Relaxed structures: Pnma SrSnO3(010) on F-43m GaAs(100)

1 cell of SrSnO3(010) on 2 of GaAs(100), with [100] along [001]; the film is strained by −1.2% and −1.2% in the plane and +1.1% along its normal. The learned potential PET-MAD placed the film on the substrate, for up to three pairs of terminations. DFT then relaxed up to 6 Å on each side of the interface, with the rest of the substrate held and the rest of the film rigid, and the same atoms of each slab alone.

The interface (16 As, 16 Ga, 30 O, 10 Sn and 10 Sr atoms), relaxed in r2SCAN+rVV10:
82
Lattice="3.9949 3.9949 0 -3.9949 3.9949 0 0 0 56" pbc="T T F"
Ga -3.994 3.994 7.491
As -0.006 2.286 7.586
As -0.003 5.702 7.585
Ga 1.994 1.995 9.093
Ga 1.993 5.991 9.092
As -2 3.992 10.541
As 1.999 3.991 10.54
Ga 0 0 11.948
Ga 0 3.995 11.948
As 0 1.998 13.361
As 0 5.992 13.361
Ga -1.998 1.998 14.773
Ga 1.998 1.998 14.773
As -1.998 3.995 16.186
As 1.997 3.995 16.186
Ga 0 0 17.598
Ga 0 3.995 17.598
As 0 1.998 19.01
As 0 5.992 19.01
Ga -1.998 1.998 20.423
Ga 1.998 1.998 20.423
As -1.998 3.995 21.835
As 1.997 3.995 21.835
Ga 0 3.966 23.236
Ga 0.001 0.039 23.259
As 0.046 5.983 24.598
As -0.017 2.022 24.713
Ga -1.912 5.904 26
Ga 1.931 5.94 26.149
As 2.111 3.875 27.483
As -2.295 4.047 27.478
Ga -0.097 3.535 28.386
O -1.147 2.525 29.825
O 0.195 4.802 29.835
Sn 2.277 4.504 30.128
Sn -1.895 4.53 30.217
O 1.958 2.516 30.556
O 0.204 0.228 30.678
Sr 0.111 2.395 32.214
O -1.485 4.267 32.208
O 1.953 4.859 32.157
Sr 0.021 6.385 32.245
O 0.18 0.227 33.964
O 1.906 2.513 33.952
Sn -1.821 4.502 34.234
Sn 2.179 4.514 34.215
O -1.536 2.508 34.522
O 0.181 4.786 34.503
Sr 0.266 2.641 36.26
O 2.382 4.207 36.26
O -2.109 4.728 36.26
Sr 0.309 6.587 36.26
O -1.521 2.51 38.02
O 0.18 4.804 38.028
Sn -1.817 4.509 38.302
Sn 2.178 4.509 38.302
O 0.182 0.218 38.574
O 1.886 2.513 38.585
Sr 0.095 2.38 40.344
O -1.525 4.29 40.343
O 1.976 4.812 40.343
Sr 0.05 6.424 40.345
O 0.182 0.219 42.112
O 1.888 2.513 42.103
Sn -1.816 4.509 42.385
Sn 2.179 4.509 42.385
O -1.523 2.51 42.667
O 0.18 4.804 42.657
Sr 0.277 2.639 44.403
O 2.369 4.215 44.424
O -2.104 4.707 44.425
Sr 0.309 6.603 44.401
O -1.44 2.506 46.215
O 0.176 4.886 46.219
Sn -1.829 4.508 46.474
Sn 2.178 4.495 46.473
O 1.78 2.508 46.674
O -3.817 4.109 46.666
Sr 0.004 2.438 48.356
Sr 0.113 6.331 48.353
O -1.586 4.376 48.507
O 2.049 4.746 48.505

The strained slab of Pnma SrSnO3(010) alone (30 O, 10 Sn and 10 Sr atoms), relaxed in r2SCAN+rVV10:
50
Lattice="3.9949 3.9949 0 -3.9949 3.9949 0 0 0 32" pbc="T T F"
O -1.458 2.514 6.706
O 0.182 4.869 6.713
Sn -1.781 4.476 6.982
Sn 2.144 4.547 6.982
O 0.193 0.322 7.173
O 1.986 2.526 7.175
Sr 0.129 2.399 8.924
Sr 0.066 6.457 8.926
O -1.531 4.315 8.987
O 1.988 4.803 8.987
O 0.197 0.222 10.739
O 1.885 2.53 10.731
Sn -1.803 4.529 11.022
Sn 2.196 4.525 11.021
O -1.496 2.528 11.289
O 0.195 4.833 11.281
Sr 0.282 2.659 13.051
O 2.397 4.224 13.051
O -2.094 4.746 13.051
Sr 0.324 6.604 13.051
O -1.506 2.527 14.811
O 0.195 4.822 14.819
Sn -1.802 4.527 15.093
Sn 2.194 4.527 15.093
O 0.197 0.235 15.365
O 1.901 2.531 15.376
Sr 0.11 2.398 17.135
O -1.51 4.308 17.134
O 1.991 4.83 17.134
Sr 0.065 6.442 17.136
O 0.197 0.237 18.903
O 1.903 2.531 18.894
Sn -1.801 4.527 19.176
Sn 2.194 4.527 19.176
O 0.195 4.822 19.448
O -1.508 2.528 19.458
Sr 0.293 2.657 21.194
O 2.384 4.233 21.215
O -2.089 4.725 21.216
Sr 0.325 6.621 21.192
O -1.425 2.524 23.006
O 0.191 4.904 23.01
Sn -1.814 4.526 23.265
Sn 2.194 4.513 23.264
O 1.795 2.525 23.465
O -3.802 4.127 23.457
Sr 0.02 2.456 25.147
Sr 0.128 6.348 25.144
O -1.571 4.394 25.298
O 2.064 4.763 25.296

The interface (16 As, 16 Ga, 30 O, 10 Sn and 10 Sr atoms), relaxed in r2SCAN+rVV10:
82
Lattice="3.9949 3.9949 0 -3.9949 3.9949 0 0 0 56" pbc="T T F"
Ga -3.994 3.994 7.295
As -0.006 2.286 7.39
As -0.003 5.702 7.39
Ga 1.994 1.995 8.898
Ga 1.993 5.991 8.897
As -2 3.992 10.345
As 1.999 3.991 10.344
Ga 0 0 11.753
Ga 0 3.995 11.753
As 0 1.998 13.165
As 0 5.992 13.165
Ga -1.998 1.998 14.578
Ga 1.998 1.998 14.578
As -1.998 3.995 15.99
As 1.997 3.995 15.99
Ga 0 0 17.402
Ga 0 3.995 17.402
As 0 1.998 18.815
As 0 5.992 18.815
Ga -1.998 1.998 20.227
Ga 1.998 1.998 20.227
As -1.998 3.995 21.64
As 1.997 3.995 21.64
Ga 0.001 4.005 23.048
Ga -0.001 7.978 23.056
As -0.008 2.003 24.44
As 0.003 5.987 24.477
Ga -1.976 2.026 25.886
Ga 1.971 2.036 25.86
As 2.258 3.996 27.338
As -2.229 4.029 27.361
Ga 0.018 4.164 28.09
O 0.111 4.394 29.988
O -0.182 0.899 30.185
Sr 1.841 2.329 30.157
Sr -2.12 2.377 30.175
O -2.025 4.152 31.917
O -0.39 6.513 31.868
Sn -0.049 0.544 32.131
Sn -0.057 4.532 32.169
O 0.324 2.563 32.427
O 1.924 4.885 32.385
O 0.134 0.255 34.172
Sr -1.924 2.636 34.195
Sr 2.04 2.681 34.207
O -0.349 4.761 34.2
O 0.24 2.548 35.942
O 1.942 4.843 35.95
Sn -0.055 0.552 36.224
Sn -0.056 4.547 36.224
O -2.052 4.251 36.496
O -0.347 6.546 36.507
O -0.258 0.856 38.266
Sr 1.856 2.419 38.266
Sr -2.183 2.467 38.267
O 0.236 4.329 38.265
O -2.052 4.252 40.034
O -0.346 6.546 40.025
Sn -0.055 0.553 40.307
Sn -0.055 4.547 40.307
O 0.238 2.549 40.589
O 1.942 4.843 40.579
O 0.148 0.25 42.349
Sr -1.925 2.63 42.349
Sr 2.028 2.679 42.349
O -0.347 4.766 42.349
O 0.24 2.548 44.109
O 1.942 4.843 44.117
Sn -0.053 0.549 44.381
Sn -0.057 4.547 44.381
O -2.054 4.233 44.658
O -0.366 6.543 44.669
O -0.259 0.835 46.414
O 0.22 4.333 46.412
Sr 1.872 2.418 46.478
Sr -2.182 2.479 46.476
O -2.055 4.324 48.225
O -0.275 6.541 48.225
Sn -0.103 0.571 48.427
Sn -0.035 4.497 48.425
O 0.305 2.533 48.697
O 1.928 4.905 48.69

The strained slab of Pnma SrSnO3(010) alone (30 O, 10 Sn and 10 Sr atoms), relaxed in r2SCAN+rVV10:
50
Lattice="3.9949 3.9949 0 -3.9949 3.9949 0 0 0 32" pbc="T T F"
O -0.185 0.795 6.703
O 0.178 4.421 6.702
Sr -2.121 2.378 6.858
Sr 1.763 2.487 6.856
O -2.059 4.152 8.545
O -0.456 6.545 8.54
Sn -0.058 0.542 8.733
Sn -0.071 4.551 8.732
O 0.314 2.549 8.99
O 1.935 4.923 8.987
O 0.131 0.269 10.786
Sr -1.928 2.647 10.805
Sr 2.034 2.68 10.804
O -0.34 4.745 10.786
O 0.237 2.552 12.542
O 1.938 4.846 12.551
Sn -0.058 0.556 12.824
Sn -0.058 4.551 12.824
O -2.054 4.255 13.096
O -0.35 6.55 13.107
O -0.261 0.86 14.866
Sr 1.853 2.422 14.866
Sr -2.186 2.471 14.867
O 0.233 4.332 14.865
O -2.055 4.256 16.635
O -0.349 6.55 16.625
Sn -0.058 0.556 16.907
Sn -0.058 4.551 16.907
O 0.235 2.552 17.189
O 1.939 4.846 17.179
O 0.145 0.254 18.949
Sr -1.928 2.634 18.949
Sr 2.025 2.683 18.949
O -0.35 4.77 18.949
O 0.237 2.552 20.709
O 1.938 4.846 20.717
Sn -0.056 0.553 20.981
Sn -0.06 4.551 20.981
O -2.057 4.237 21.259
O -0.369 6.547 21.27
O -0.262 0.838 23.014
O 0.217 4.337 23.012
Sr 1.869 2.421 23.078
Sr -2.185 2.483 23.076
O -2.058 4.327 24.826
O -0.277 6.545 24.825
Sn -0.106 0.575 25.027
Sn -0.038 4.501 25.026
O 0.302 2.537 25.298
O 1.925 4.909 25.29

The interface (16 As, 16 Ga, 30 O, 10 Sn and 10 Sr atoms), relaxed in r2SCAN+rVV10:
82
Lattice="3.9949 3.9949 0 -3.9949 3.9949 0 0 0 56" pbc="T T F"
As 0.002 5.972 6.813
Ga -1.498 5.989 8.599
Ga 1.494 5.989 8.605
As -1.999 3.994 9.925
As 1.998 3.991 9.926
Ga 0 0.022 11.358
Ga -0.001 3.974 11.357
As 0 1.998 12.773
As 0 5.992 12.773
Ga -1.998 1.998 14.185
Ga 1.998 1.998 14.185
As -1.998 3.995 15.598
As 1.997 3.995 15.598
Ga 0 0 17.01
Ga 0 3.995 17.01
As 0 1.998 18.423
As 0 5.992 18.423
Ga -1.998 1.998 19.835
Ga 1.998 1.998 19.835
As -1.998 3.995 21.247
As 1.997 3.995 21.247
Ga 0 0 22.66
Ga 0 3.995 22.66
As 0.05 2.004 24.03
As -0.022 5.984 24.114
Ga -1.923 1.989 25.4
Ga 1.944 1.984 25.567
As -2.01 3.887 26.912
As 1.998 4.081 26.903
Ga -0.064 4.594 28.282
Ga -0.027 7.874 28.404
As 0.345 2.268 28.951
O 3.577 3.602 30.264
O 1.2 2.11 30.624
Sn -0.831 5.535 30.782
Sn -1.082 1.646 30.91
O -1.178 3.636 31.419
O 1.06 5.348 31.431
O -1.149 5.998 32.842
O -0.599 1.323 32.863
Sr -3.032 3.472 32.947
Sr 0.896 3.472 32.953
O -1.212 3.593 34.645
O 1.056 5.316 34.658
Sn -0.949 1.589 34.917
Sn -0.945 5.601 34.888
O 1.05 1.865 35.178
O 3.322 3.595 35.219
O -1.237 1.818 36.941
Sr -2.857 3.726 36.942
Sr 1.181 3.676 36.941
O -0.741 5.291 36.941
O 1.052 1.894 38.71
O 3.346 3.594 38.701
Sn -0.945 1.599 38.983
Sn -0.944 5.594 38.983
O -1.236 3.598 39.267
O 1.054 5.297 39.255
O -0.653 1.38 41.024
Sr -3.028 3.465 41.026
Sr 0.923 3.514 41.026
O -1.147 5.897 41.025
O -1.235 3.598 42.784
O 1.054 5.299 42.794
Sn -0.944 1.599 43.066
Sn -0.944 5.594 43.066
O 1.052 1.894 43.338
O 3.344 3.595 43.348
O -1.232 1.797 45.106
Sr -2.845 3.724 45.084
Sr 1.182 3.693 45.083
O -0.754 5.3 45.106
O 1.048 1.976 46.901
O 3.427 3.591 46.897
Sn -0.957 1.598 47.156
Sn -0.944 5.58 47.155
O 1.05 5.194 47.347
O -1.343 3.592 47.355
Sr 0.985 3.42 49.035
Sr -3.118 3.523 49.037
O -0.714 1.466 49.188
O -1.074 5.83 49.187
